Computed properties of La2NiAl4Si2 (I4/mmm)

La2NiAl4Si2 was derived from Y2NiAl4Si2 (I4/mmm; itself a constructed crystal) by replacing Y by La.

Method
Structure relaxed by PBEsol in the program VASP. Relaxed separately: the machine-learned potential MACE-MPA-0 and r2SCAN (VASP).

Computing times, on virtual CPUs of a shared Intel Xeon server
Method | k-points | One run
PBEsol (VASP) | 8×8×8 | not given
r2SCAN (VASP) | 8×8×8 | not given
MACE-MPA-0 | n/a | under 1 s on 1 CPU
PBEsol+DMFT (w2dynamics) | 8×8×8 | 6.9 min on 8 CPUs
One run is the wall time to compute the 9-atom cell from scratch, at fixed geometry with those k-points, plus any analysis of its bands, orbitals and charges, which differs between methods. DMFT's k-points and times are for primitive cells, which can have fewer atoms, and one run covers its bands and all the iterations of its loop.

The properties listed below are for a state with no moment on Ni. The density of states is a broadened average over interpolated bands, and can be 20% or more from the value at the Fermi level itself.

Structure
The crystal is tetragonal (I4/mmm). Its primitive cell in extended XYZ format, in Å:
9
Lattice="0 -4.1903 0 -4.1903 0 0 2.0952 -2.0952 -9.8624" pbc="T T T"
Al -2.095 -4.19 -8.561
Al 0 -2.095 -1.302
Al 0 -2.095 -8.561
Al -2.095 -4.19 -1.302
Si -2.095 -2.095 -3.006
Si 0 -4.19 -6.856
Ni 0 0 0
La -2.095 -2.095 -6.199
La 0 -4.19 -3.663

Stability
At 0 K, MACE-MPA-0 finds no imaginary vibration in a supercell of 36 atoms.

Properties
Method | Formation energy (eV/atom) | Volume per atom (Å³) | Bulk modulus (GPa) | Density of states at E_F (states/eV per atom)
PBEsol | −0.612 | 19.24 | n/a | 0.58
MACE-MPA-0 | −0.601 | 19.91 | 76 | n/a
r2SCAN | −0.622 | 19.66 | n/a | 0.59

It has no band gap in PBEsol. Dynamical mean-field theory (PBEsol+DMFT in w2dynamics; U = 8.5 eV and J = 0.93 eV on Ni d; no 4f states) describes the paramagnet at 600 K. Such results depend on U and J. The paramagnet is a Fermi liquid. It has a mass enhancement of 1.0 and no large unscreened d moment.